Relaxed surfaces of KScPa2P4 (R-3m)

Miller indices refer to the conventional cell with roughly a = 4.0 Å, c = 41.1 Å. A slab's termination, or an adsorbate's site, needn't be the most stable one. Unless it was free, the lattice is the bulk crystal's, which may come from another functional.

A (0001) slab with K beyond the crystal's formula (2 K, 4 P, 2 Pa and 1 Sc atoms), relaxed in r2SCAN:
9
Lattice="4.0114 0 0 -2.0057 3.474 0 0 0 29.268" pbc="T T F"
K 0 0 7.951
P 2.006 1.158 10.107
Pa 0 2.316 11.622
P 0 0 13.186
Sc 2.006 1.158 14.634
P 0 2.316 16.082
Pa 0 0 17.646
P 2.006 1.158 19.161
K 0 2.316 21.317

A (0001) slab (2 K, 8 P, 4 Pa and 2 Sc atoms), relaxed in r2SCAN:
16
Lattice="4.0114 0 0 0 6.9479 0 0 0 29.268" pbc="T T F"
K 0 0.001 8.051
P 2.006 1.163 10.121
P 0 4.627 10.144
Pa 0 2.325 11.581
Pa 2.006 5.781 11.591
P 0 0.004 13.179
P 2.006 3.47 13.183
Sc 2.006 1.158 14.634
Sc 0 4.632 14.634
P 0 2.312 16.089
P 2.006 5.794 16.085
Pa 2.006 3.483 17.677
Pa 0 6.938 17.687
P 2.006 1.153 19.147
P 0 4.637 19.124
K 0 2.315 21.217
